Relaxed structures: Sr3Sn4Sb

In Sr3Sn4Sb, one Sr atom in 12 (11-fold site) was replaced by K, Ba or La. All runs used one cell of 32 atoms, in which the atoms and the lattice relaxed.

Sr3Sn4Sb (I4/mcm), relaxed in r2SCAN:
{"group": "I4/mcm", "cell": {"a": 8.966, "c": 12.819}, "sites": [["Sb", "4c", 0, 0, 0], ["Sn", "16l", 0.1434, 0.3566, 0.3072], ["Sr", "4a", 0, 0, 0.25], ["Sr", "8h", 0.1666, 0.3334, 0]]}

Sr3Sn4Sb (I4/mcm), relaxed in HSE06:
{"group": "I4/mcm", "cell": {"a": 8.953, "c": 12.801}, "sites": [["Sb", "4c", 0, 0, 0], ["Sn", "16l", 0.1436, 0.3564, 0.3069], ["Sr", "4a", 0, 0, 0.25], ["Sr", "8h", 0.1666, 0.3334, 0]]}

Sr3Sn4Sb (I4/mcm), relaxed in HISS:
{"group": "I4/mcm", "cell": {"a": 8.94, "c": 12.836}, "sites": [["Sb", "4c", 0, 0, 0], ["Sn", "16l", 0.1434, 0.3566, 0.3054], ["Sr", "4a", 0, 0, 0.25], ["Sr", "8h", 0.1678, 0.3322, 0]]}

K substituting for Sr (11-fold site) in Sr3Sn4Sb (I4/mcm), 1 in 12, relaxed in r2SCAN:
{"group": "Amm2", "cell": {"a": 12.862, "b": 12.742, "c": 12.655}, "sites": [["K", "2a", 0, 0, 0.1601], ["Sb", "4d", 0, 0.2438, 0.7519], ["Sb", "4e", 0.5, 0.2499, 0.7507], ["Sn", "4c", 0.1938, 0, 0.6435], ["Sn", "4c", 0.1952, 0, 0.3564], ["Sn", "4c", 0.3071, 0, 0.8564], ["Sn", "4c", 0.3083, 0, 0.1428], ["Sn", "8f", 0.1993, 0.1471, 0.9998], ["Sn", "8f", 0.3107, 0.1424, 0.4999], ["Sr", "2a", 0, 0, 0.8387], ["Sr", "2b", 0.5, 0, 0.3337], ["Sr", "2b", 0.5, 0, 0.6671], ["Sr", "4d", 0, 0.1663, 0.4996], ["Sr", "4e", 0.5, 0.1655, 0.0005], ["Sr", "8f", 0.2499, 0.2495, 0.2495]]}

K substituting for Sr (11-fold site) in Sr3Sn4Sb (I4/mcm), 1 in 12, relaxed in PBEsol:
{"group": "Amm2", "cell": {"a": 12.607, "b": 12.56, "c": 12.44}, "sites": [["K", "2a", 0, 0, 0.1585], ["Sb", "4d", 0, 0.2443, 0.7518], ["Sb", "4e", 0.5, 0.2499, 0.2504], ["Sn", "4c", 0.1901, 0, 0.6429], ["Sn", "4c", 0.1918, 0, 0.357], ["Sn", "4c", 0.3099, 0, 0.8565], ["Sn", "4c", 0.3111, 0, 0.1425], ["Sn", "8f", 0.1955, 0.1482, 0.9997], ["Sn", "8f", 0.3145, 0.1433, 0.5], ["Sr", "2a", 0, 0, 0.842], ["Sr", "2b", 0.5, 0, 0.3363], ["Sr", "2b", 0.5, 0, 0.6645], ["Sr", "4d", 0, 0.1629, 0.4997], ["Sr", "4e", 0.5, 0.1621, 0], ["Sr", "8f", 0.2501, 0.2496, 0.2495]]}

K substituting for Sr (11-fold site) in Sr3Sn4Sb (I4/mcm), 1 in 12, relaxed in HSE06:
{"group": "Amm2", "cell": {"a": 12.86, "b": 12.722, "c": 12.634}, "sites": [["K", "2a", 0, 0, 0.1599], ["Sb", "4d", 0, 0.2443, 0.7525], ["Sb", "4e", 0.5, 0.2498, 0.7509], ["Sn", "4c", 0.1941, 0, 0.6435], ["Sn", "4c", 0.1956, 0, 0.356], ["Sn", "4c", 0.3068, 0, 0.856], ["Sn", "4c", 0.3081, 0, 0.143], ["Sn", "8f", 0.1999, 0.1472, 0.9997], ["Sn", "8f", 0.3108, 0.1423, 0.4998], ["Sr", "2a", 0, 0, 0.8381], ["Sr", "2b", 0.5, 0, 0.3336], ["Sr", "2b", 0.5, 0, 0.6671], ["Sr", "4d", 0, 0.1662, 0.5001], ["Sr", "4e", 0.5, 0.1654, 0.0007], ["Sr", "8f", 0.25, 0.2497, 0.2495]]}

K substituting for Sr (11-fold site) in Sr3Sn4Sb (I4/mcm), 1 in 12, relaxed in HISS:
{"group": "Amm2", "cell": {"a": 12.9, "b": 12.701, "c": 12.619}, "sites": [["K", "2a", 0, 0, 0.1606], ["Sb", "4d", 0, 0.2445, 0.7524], ["Sb", "4e", 0.5, 0.2496, 0.7515], ["Sn", "4c", 0.1957, 0, 0.6435], ["Sn", "4c", 0.197, 0, 0.3559], ["Sn", "4c", 0.3057, 0, 0.856], ["Sn", "4c", 0.3065, 0, 0.1432], ["Sn", "8f", 0.2015, 0.1468, 0.9996], ["Sn", "8f", 0.3094, 0.1419, 0.4996], ["Sr", "2a", 0, 0, 0.8367], ["Sr", "2b", 0.5, 0, 0.3324], ["Sr", "2b", 0.5, 0, 0.6679], ["Sr", "4d", 0, 0.1675, 0.5001], ["Sr", "4e", 0.5, 0.1666, 0.0013], ["Sr", "8f", 0.2499, 0.2497, 0.2494]]}

Ba substituting for Sr (11-fold site) in Sr3Sn4Sb (I4/mcm), 1 in 12, relaxed in r2SCAN:
{"group": "Amm2", "cell": {"a": 12.855, "b": 12.738, "c": 12.695}, "sites": [["Ba", "2a", 0, 0, 0.1624], ["Sb", "4d", 0, 0.2444, 0.7499], ["Sb", "4e", 0.5, 0.2491, 0.7521], ["Sn", "4c", 0.1945, 0, 0.6431], ["Sn", "4c", 0.1955, 0, 0.3578], ["Sn", "4c", 0.3075, 0, 0.8568], ["Sn", "4c", 0.3091, 0, 0.1428], ["Sn", "8f", 0.1968, 0.1456, 0.9996], ["Sn", "8f", 0.3096, 0.1432, 0.5002], ["Sr", "2a", 0, 0, 0.8332], ["Sr", "2b", 0.5, 0, 0.3332], ["Sr", "2b", 0.5, 0, 0.6669], ["Sr", "4d", 0, 0.1665, 0.4981], ["Sr", "4e", 0.5, 0.1662, 0.0021], ["Sr", "8f", 0.2503, 0.25, 0.2498]]}

Ba substituting for Sr (11-fold site) in Sr3Sn4Sb (I4/mcm), 1 in 12, relaxed in PBEsol:
{"group": "Amm2", "cell": {"a": 12.593, "b": 12.546, "c": 12.486}, "sites": [["Ba", "2a", 0, 0, 0.1606], ["Sb", "4d", 0, 0.2448, 0.7504], ["Sb", "4e", 0.5, 0.2493, 0.7519], ["Sn", "4c", 0.1907, 0, 0.6432], ["Sn", "4c", 0.1925, 0, 0.3577], ["Sn", "4c", 0.3106, 0, 0.8565], ["Sn", "4c", 0.3113, 0, 0.143], ["Sn", "8f", 0.1929, 0.1463, 0.9993], ["Sn", "8f", 0.3128, 0.1441, 0.5002], ["Sr", "2a", 0, 0, 0.8371], ["Sr", "2b", 0.5, 0, 0.3359], ["Sr", "2b", 0.5, 0, 0.6637], ["Sr", "4d", 0, 0.1629, 0.4986], ["Sr", "4e", 0.5, 0.1625, 0.0017], ["Sr", "8f", 0.2503, 0.25, 0.2497]]}

Ba substituting for Sr (11-fold site) in Sr3Sn4Sb (I4/mcm), 1 in 12, relaxed in HSE06:
{"group": "Amm2", "cell": {"a": 12.84, "b": 12.711, "c": 12.676}, "sites": [["Ba", "2a", 0, 0, 0.1625], ["Sb", "4d", 0, 0.2442, 0.7488], ["Sb", "4e", 0.5, 0.2487, 0.753], ["Sn", "4c", 0.1949, 0, 0.6435], ["Sn", "4c", 0.1954, 0, 0.3574], ["Sn", "4c", 0.3074, 0, 0.8567], ["Sn", "4c", 0.309, 0, 0.1432], ["Sn", "8f", 0.197, 0.1454, 0.9998], ["Sn", "8f", 0.3094, 0.1431, 0.5001], ["Sr", "2a", 0, 0, 0.8334], ["Sr", "2b", 0.5, 0, 0.3332], ["Sr", "2b", 0.5, 0, 0.6667], ["Sr", "4d", 0, 0.1667, 0.497], ["Sr", "4e", 0.5, 0.1663, 0.003], ["Sr", "8f", 0.2503, 0.25, 0.7499]]}

Ba substituting for Sr (11-fold site) in Sr3Sn4Sb (I4/mcm), 1 in 12, relaxed in HISS:
{"group": "Amm2", "cell": {"a": 12.872, "b": 12.692, "c": 12.66}, "sites": [["Ba", "2a", 0, 0, 0.1628], ["Sb", "4d", 0, 0.2441, 0.7484], ["Sb", "4e", 0.5, 0.2487, 0.753], ["Sn", "4c", 0.1964, 0, 0.6435], ["Sn", "4c", 0.1966, 0, 0.3573], ["Sn", "4c", 0.3058, 0, 0.8569], ["Sn", "4c", 0.308, 0, 0.1431], ["Sn", "8f", 0.1985, 0.1451, 0.0001], ["Sn", "8f", 0.3079, 0.1428, 0.5002], ["Sr", "2a", 0, 0, 0.8322], ["Sr", "2b", 0.5, 0, 0.3322], ["Sr", "2b", 0.5, 0, 0.668], ["Sr", "4d", 0, 0.168, 0.4966], ["Sr", "4e", 0.5, 0.1676, 0.0031], ["Sr", "8f", 0.2503, 0.2499, 0.75]]}

La substituting for Sr (11-fold site) in Sr3Sn4Sb (I4/mcm), 1 in 12, relaxed in r2SCAN:
{"group": "Amm2", "cell": {"a": 12.765, "b": 12.642, "c": 12.665}, "sites": [["La", "2a", 0, 0, 0.1665], ["Sb", "4d", 0, 0.2434, 0.2484], ["Sb", "4e", 0.5, 0.2497, 0.7497], ["Sn", "4c", 0.1884, 0, 0.3553], ["Sn", "4c", 0.1914, 0, 0.6441], ["Sn", "4c", 0.3044, 0, 0.1443], ["Sn", "4c", 0.3062, 0, 0.8573], ["Sn", "8f", 0.1873, 0.1414, 0.0009], ["Sn", "8f", 0.304, 0.1435, 0.4996], ["Sr", "2a", 0, 0, 0.8321], ["Sr", "2b", 0.5, 0, 0.3326], ["Sr", "2b", 0.5, 0, 0.6659], ["Sr", "4d", 0, 0.1647, 0.5005], ["Sr", "4e", 0.5, 0.1674, 0.9998], ["Sr", "8f", 0.2502, 0.2494, 0.7505]]}

La substituting for Sr (11-fold site) in Sr3Sn4Sb (I4/mcm), 1 in 12, relaxed in PBEsol:
{"group": "Amm2", "cell": {"a": 12.513, "b": 12.45, "c": 12.465}, "sites": [["La", "2a", 0, 0, 0.1631], ["Sb", "4d", 0, 0.244, 0.2483], ["Sb", "4e", 0.5, 0.2494, 0.75], ["Sn", "4c", 0.1856, 0, 0.3547], ["Sn", "4c", 0.1891, 0, 0.6445], ["Sn", "4c", 0.3074, 0, 0.1447], ["Sn", "4c", 0.3095, 0, 0.857], ["Sn", "8f", 0.184, 0.142, 0.0009], ["Sn", "8f", 0.3076, 0.144, 0.4996], ["Sr", "2a", 0, 0, 0.8344], ["Sr", "2b", 0.5, 0, 0.3358], ["Sr", "2b", 0.5, 0, 0.6626], ["Sr", "4d", 0, 0.1614, 0.5003], ["Sr", "4e", 0.5, 0.1637, 0.0004], ["Sr", "8f", 0.2501, 0.2494, 0.7505]]}

La substituting for Sr (11-fold site) in Sr3Sn4Sb (I4/mcm), 1 in 12, relaxed in HSE06:
{"group": "Amm2", "cell": {"a": 12.74, "b": 12.622, "c": 12.644}, "sites": [["La", "2a", 0, 0, 0.1664], ["Sb", "4d", 0, 0.2433, 0.2486], ["Sb", "4e", 0.5, 0.2499, 0.7489], ["Sn", "4c", 0.1877, 0, 0.3555], ["Sn", "4c", 0.1913, 0, 0.6441], ["Sn", "4c", 0.3032, 0, 0.1446], ["Sn", "4c", 0.3057, 0, 0.8574], ["Sn", "8f", 0.1868, 0.1415, 0.001], ["Sn", "8f", 0.3033, 0.1437, 0.4997], ["Sr", "2a", 0, 0, 0.8321], ["Sr", "2b", 0.5, 0, 0.3325], ["Sr", "2b", 0.5, 0, 0.6661], ["Sr", "4d", 0, 0.1645, 0.5007], ["Sr", "4e", 0.5, 0.1675, 0.999], ["Sr", "8f", 0.2502, 0.2495, 0.7506]]}

La substituting for Sr (11-fold site) in Sr3Sn4Sb (I4/mcm), 1 in 12, relaxed in HISS:
{"group": "Amm2", "cell": {"a": 12.765, "b": 12.61, "c": 12.627}, "sites": [["La", "2a", 0, 0, 0.1674], ["Sb", "4d", 0, 0.2434, 0.2488], ["Sb", "4e", 0.5, 0.25, 0.7487], ["Sn", "4c", 0.1888, 0, 0.3561], ["Sn", "4c", 0.1923, 0, 0.6438], ["Sn", "4c", 0.3013, 0, 0.1445], ["Sn", "4c", 0.304, 0, 0.8577], ["Sn", "8f", 0.1879, 0.1414, 0.0009], ["Sn", "8f", 0.3017, 0.1437, 0.4997], ["Sr", "2a", 0, 0, 0.8311], ["Sr", "2b", 0.5, 0, 0.3311], ["Sr", "2b", 0.5, 0, 0.6675], ["Sr", "4d", 0, 0.1656, 0.5009], ["Sr", "4e", 0.5, 0.1687, 0.9988], ["Sr", "8f", 0.2503, 0.2495, 0.7505]]}
